Relaxed structures: amorphous Si72Li28 oxide

A learned potential made each cell by melting and quenching, and DFT then relaxed it at 0 K.

A cell of the glass, with its volume free (Li10O59Si27), relaxed in r2SCAN+rVV10:
96
Lattice="10.8982 0 0 0 10.8982 0 0 0 10.8982" pbc="T T T"
O 4.298 9.198 0.114
Si 9.579 0.609 0.166
O 0.259 1.137 0.319
O 8.498 1.748 0.33
Si 0.432 4.643 0.254
Si 5.839 8.647 0.309
Li 4.752 1.088 0.635
O 5.702 6.983 0.646
Si 1.705 0.524 0.656
Si 6.899 5.886 0.747
Li 3.739 6.386 0.685
O 2.856 1.689 0.921
O 1.646 3.96 1.08
O 6.192 4.491 1.147
O 9.252 10.25 1.114
O 10.448 5.293 1.463
Si 9.663 6.745 1.467
Li 7.435 0.741 1.607
O 8.084 6.454 1.717
O 6.254 9.34 1.755
O 5.967 1.945 1.852
Si 2.602 2.953 1.919
Li 1.563 8.633 2.018
O 2.736 6.869 2.173
O 1.573 10.719 2.183
Si 5.653 3.427 2.302
O 3.988 3.662 2.343
Li 1.024 6.152 2.739
O 10.357 7.55 2.666
Li 9.191 9.27 2.675
O 1.753 2.294 3.168
O 5.27 7.429 3.336
Si 6.29 8.754 3.287
Si 3.649 7.273 3.427
Si 1.772 0.706 3.577
O 6.395 3.972 3.633
O 7.769 8.523 3.779
O 3.091 8.776 3.809
O 3.244 0.428 4.194
Li 8.927 7.173 4.225
O 5.496 9.883 4.188
O 3.3 6.208 4.6
Si 3.95 9.927 4.601
O 0.64 0.253 4.655
Si 6.857 4.435 5.111
O 8.337 5.312 5.134
O 7.415 3.092 5.888
O 5.815 5.286 5.904
Si 3.006 5.908 6.134
O 0.672 8.916 6.122
O 9.923 6.951 6.184
O 3.8 9.587 6.161
Si 0.547 10.537 6.177
O 1.494 6.425 6.447
O 3.083 4.328 6.481
Si 8.998 5.679 6.585
Li 5.904 6.848 6.761
O 10.015 10.863 6.846
Si 0.401 7.516 6.868
O 1.818 0.171 7.029
O 3.898 6.772 7.2
O 5.475 2.141 7.324
Si 7.007 2.585 7.356
O 9.763 4.538 7.432
Si 3.127 10.201 7.499
O 7.892 6.246 7.633
O 7.932 1.334 7.8
Si 2.784 3.805 7.998
Si 9.425 0.812 8.105
O 10.383 2.101 8.191
O 1.224 4.024 8.193
O 4.284 0.059 8.29
O 3.166 2.324 8.403
Si 10.62 3.638 8.485
O 7.16 3.803 8.469
O 0.186 7.614 8.484
O 2.672 9.017 8.479
Si 4.625 1.603 8.61
Si 7.11 5.389 8.777
O 5.709 6.17 8.792
Si 4.107 6.297 8.754
O 3.545 4.81 9.022
O 9.525 10.859 9.483
O 3.488 7.233 9.875
O 5.349 1.834 9.98
O 10.389 3.877 10.088
Si 0.453 7.353 10.062
Si 2.922 8.932 10.113
O 6.897 8.883 10.093
O 7.703 5.586 10.26
O 1.062 5.876 10.313
Li 8.65 9.184 10.395
O 2.367 10.527 10.441
Li 6.899 2.539 10.757
O 1.476 8.355 10.815
O 9.921 7.439 10.878

A cell of the glass, with its volume free (Li10O61Si28), relaxed in r2SCAN+rVV10:
99
Lattice="10.8379 0 0 0 10.8379 0 0 0 10.8379" pbc="T T T"
O 3.159 8.609 0.208
O 7.024 8.671 0.217
Si 6.346 10.072 0.221
Li 8.043 7.164 0.313
O 0.397 10.554 0.253
Si 2.857 5.299 0.37
Li 10.685 8.702 0.376
O 9.078 2.468 0.532
O 7.458 0.346 0.802
O 6.772 5.108 0.797
O 4.164 5.028 1.244
O 5.034 10.21 1.206
O 10.445 4.199 1.321
O 1.694 5.982 1.288
Si 3.642 9.419 1.531
O 9.447 7.712 1.587
Si 0.979 0.105 1.664
Li 8.262 9.246 1.778
Si 5.596 5.101 1.94
O 2.53 10.501 1.894
O 1.018 1.676 2.168
Li 9.918 2.565 2.242
Si 0.679 5.065 2.181
O 5.765 6.502 2.669
O 0.062 10.155 2.76
O 5.704 3.783 2.909
O 1.659 4.05 2.972
O 4.042 8.698 2.972
Si 9.568 7.113 3.079
O 10.705 5.967 3.221
O 7.076 8.842 3.151
Li 5.686 9.979 3.245
O 3.483 2.178 3.273
Si 1.875 2.492 3.311
O 8.171 6.426 3.618
Si 6.795 7.352 3.595
O 1.686 8.286 3.77
Si 4.72 2.999 3.958
O 9.689 2.991 4.009
Si 0.393 9.217 4.038
O 9.953 8.252 4.191
Si 3.2 8.124 4.291
O 3.493 6.571 4.567
Li 8.358 4.111 4.704
O 1.259 2.181 4.793
O 5.629 2.003 4.868
O 4.041 4.092 4.907
O 6.071 7.289 5.039
Si 10.525 2.487 5.245
O 0.775 10.151 5.271
Si 3.332 5.347 5.597
O 3.53 8.928 5.649
O 1.751 5.13 5.779
O 9.938 1.167 6.04
O 7.766 3.08 6.174
Si 6.401 2.306 6.306
O 10.56 3.629 6.481
Si 6.466 7.292 6.588
Si 10.833 10.717 6.574
O 8.004 7.747 6.715
Si 0.869 4.653 7.032
O 9.937 9.443 7.006
O 6.572 0.859 7.077
O 4.008 5.482 7.085
O 6.518 5.753 7.109
O 5.373 3.215 7.22
Si 4.015 9.124 7.221
O 5.445 8.295 7.345
Li 2.583 0.985 7.487
Li 9.042 2.65 7.532
O 4.014 10.649 7.599
O 0.924 0.339 7.73
Si 5.364 4.772 7.674
O 0.238 6.003 7.69
Si 8.817 8.63 7.768
O 1.839 3.875 8.061
O 3.047 8.327 8.302
O 7.801 9.682 8.411
Si 7.04 0.235 8.471
O 9.401 7.665 8.961
Si 10.68 6.651 9.12
O 8.084 1.302 9.18
Li 4.09 0.706 9.255
O 5.663 4.727 9.281
O 2.469 1.658 9.384
Li 0.939 0.464 9.515
Si 1.698 3.039 9.461
O 5.882 10.793 9.625
O 0.058 2.98 9.699
Si 2.622 7.77 9.735
O 8.363 4.233 9.777
O 0.975 7.681 9.757
O 3.183 6.273 9.959
O 10.387 5.491 10.154
Si 6.814 4.191 10.286
Si 9.856 3.914 10.606
O 6.496 2.652 10.728
O 2.319 3.894 10.685
Si 7.822 1.684 10.772

A cell of the glass, with its volume free (Li10O59Si27), relaxed in r2SCAN+rVV10:
96
Lattice="11.0168 0 0 0 11.0168 0 0 0 11.0168" pbc="T T T"
O 5.919 5.251 0.078
O 9.868 8.946 0.102
O 6.958 2.826 0.302
Si 9.986 4.199 0.278
O 8.552 4.955 0.287
Si 0.444 8.618 0.261
Si 5.86 1.666 0.497
Si 9.085 10.302 0.467
O 0.048 5.305 0.671
O 1.069 10.029 0.669
Si 2.54 10.667 0.728
O 3.65 9.528 0.773
O 9.993 0.519 0.991
Li 6.757 8.537 1.03
O 4.494 2.25 1.125
O 9.829 3.069 1.403
Si 5.336 5.81 1.537
O 5.394 7.39 1.497
O 0.697 7.627 1.512
O 6.331 0.621 1.613
O 3.792 5.301 1.667
O 8.121 9.899 1.774
O 2.548 0.706 1.965
Si 0.292 6.158 2.015
Si 9.862 1.654 2.139
Li 4.205 8.658 2.277
Si 3.612 1.812 2.443
Si 7.418 0.1 2.657
O 6.169 5.051 2.714
O 1.455 5.42 2.817
O 8.497 1.264 2.948
O 2.877 3.16 2.938
Si 2.911 4.772 2.908
O 10.023 6.207 3.004
O 11.013 1.819 3.26
O 4.494 1.194 3.682
O 4.261 9.459 3.937
O 6.641 10.667 3.986
O 3.435 5.331 4.33
Si 6.517 5.422 4.28
Si 5.007 10.779 4.334
O 8.099 5.051 4.424
Si 9.643 5.498 4.417
O 10.615 4.196 4.616
Si 10.965 2.599 4.679
O 6.121 6.896 4.658
Li 4.622 7.914 4.909
O 1.413 2.416 5.343
O 5.623 4.337 5.256
O 9.815 1.952 5.582
Si 4.142 4.903 5.721
O 10 6.465 5.682
O 5.011 0.071 5.967
Li 5.882 2.105 5.958
Li 6.701 7.498 6.367
O 3.346 3.721 6.508
O 7.461 1.475 6.615
O 4.033 6.212 6.634
O 8.322 8.439 6.647
Li 7.882 10.381 6.694
Si 8.793 2.275 6.813
Si 2.063 2.762 6.783
O 8.68 3.935 6.943
O 4.824 8.601 6.884
Li 10.55 4.896 7.023
Si 9.486 7.428 6.97
Si 4.946 10.19 7.338
O 6.677 5.924 7.372
O 10.799 8.166 7.544
O 2.621 1.487 7.567
O 2.336 7.9 7.572
O 0.799 3.436 7.654
Si 3.883 7.445 7.69
Si 7.926 5.101 7.839
O 9.202 6.152 8.042
O 9.656 1.85 8.134
O 6.425 10.374 8.077
Si 1.104 8.593 8.346
O 1.259 10.192 8.385
O 3.777 10.516 8.363
Si 2.227 0.44 8.809
Si 10.964 2.517 8.806
Li 5.673 5.898 9.035
O 7.36 4.281 9.151
O 4.366 7.151 9.152
O 0.93 1.434 9.378
Si 6.697 10.5 9.703
O 10.408 3.605 9.867
O 1.013 8.033 9.886
O 5.776 0.818 10.128
Li 4.362 10.312 10.208
O 8.234 10.776 10.178
O 2.853 0.449 10.354
O 6.094 9.248 10.445
Si 7.191 4.31 10.749
Li 4.609 8.046 10.8

A cell of the glass, with its volume free (Li10O61Si28), relaxed in r2SCAN+rVV10:
99
Lattice="11.1578 0 0 0 11.1578 0 0 0 11.1578" pbc="T T T"
Si 7.461 1.77 0.071
Si 2.558 11.047 0.137
Si 9.857 0.162 0.212
O 1.106 5.317 0.22
O 4.561 7.373 0.218
O 10.189 9.783 0.226
O 5.985 1.307 0.466
Si 4.566 5.76 0.52
Li 11.055 6.631 0.588
O 3.532 0.976 0.814
Si 0.931 3.918 0.902
O 8.118 7.058 0.942
O 6.053 5.362 1.107
O 10.518 3.617 1.239
O 1.339 11.004 1.24
O 8.078 2.622 1.308
Si 4.931 0.871 1.574
O 10.071 0.994 1.657
O 3.563 5.658 1.794
Li 10.052 8.783 1.799
Si 9.569 2.517 1.921
Si 7.203 6.136 1.919
O 5.023 10.487 2.175
O 1.713 3.835 2.405
O 10.903 7.256 2.362
O 8.186 5.146 2.739
Si 1.23 10.709 2.794
O 4.965 1.819 2.893
Si 2.727 5.009 2.964
O 6.501 7.113 2.985
O 11.007 9.891 3.195
O 2.57 9.936 3.271
O 9.533 2.978 3.491
Si 4.184 10.002 3.482
O 1.818 6.174 3.716
Si 0.215 6.647 3.727
Si 9.129 4.527 3.872
O 0.842 0.729 3.955
O 4.503 8.49 3.976
O 3.81 4.486 4.056
O 10.511 5.317 4.125
Si 5.928 7.736 4.317
Si 5.215 1.361 4.438
Li 0.979 2.798 4.418
O 9.314 0.444 4.498
Si 10.74 10.896 4.492
O 6.807 1.211 4.641
O 4.517 11.057 4.663
Li 2.71 7.598 4.77
O 6.999 8.834 4.829
O 0.245 7.607 5.082
O 8.322 4.448 5.273
O 5.587 6.645 5.442
Si 8.099 0.831 5.515
O 4.537 2.381 5.461
Si 3.62 3.724 5.499
O 2.061 3.602 5.736
O 11.042 10.098 5.85
O 9.126 8.359 6.307
Si 10.761 8.523 6.302
Si 7.699 9.119 6.268
O 8.488 2.058 6.456
O 3.139 6.958 6.502
O 7.873 10.71 6.458
Si 8.775 3.637 6.59
Li 1.754 5.335 6.619
O 4.359 4.629 6.687
Si 4.571 6.257 6.654
O 10.375 3.786 6.829
O 6.67 8.653 7.389
O 0.252 8.213 7.713
O 7.926 4.211 7.843
Li 2.151 7.909 7.87
O 5.395 6.493 8.067
Si 0.044 3.842 8.256
O 0.963 5.137 8.309
O 0.871 2.458 8.514
Si 6.044 7.902 8.658
Li 5.044 4.645 8.869
Li 0.159 6.709 8.941
O 4.812 8.767 9.23
O 9.997 3.802 9.392
Si 8.39 3.983 9.394
O 2.453 7.517 9.648
O 7.249 7.663 9.686
Li 10.519 8.901 9.748
O 1.994 0.458 9.896
Si 0.923 1.69 9.931
O 7.517 2.721 9.919
Li 2.3 5.549 9.923
O 9.905 7.153 10.149
O 10.645 1.025 10.232
O 7.984 5.27 10.238
Si 3.679 8.26 10.333
O 4.136 4.924 10.406
Si 8.387 6.83 10.497
O 8.286 0.412 10.993
O 1.403 2.666 11.131
O 3.213 9.61 11.13
